Relaxed crystal structures

TaAg3Po4 (P-43m), relaxed in r2SCAN+rVV10:
{"group": "P-43m", "cell": {"a": 6.452}, "sites": [["Ta", "1a", 0, 0, 0], ["Ag", "3d", 0.5, 0, 0], ["Po", "4e", 0.2511, 0.2511, 0.2511]]}

AgAu2TaSe4 (P-42m), relaxed in r2SCAN+rVV10:
{"group": "P-42m", "cell": {"a": 5.991, "c": 6.197}, "sites": [["Ta", "1a", 0, 0, 0], ["Ag", "1c", 0, 0, 0.5], ["Au", "2e", 0.5, 0, 0], ["Se", "4n", 0.239, 0.239, 0.2359]]}
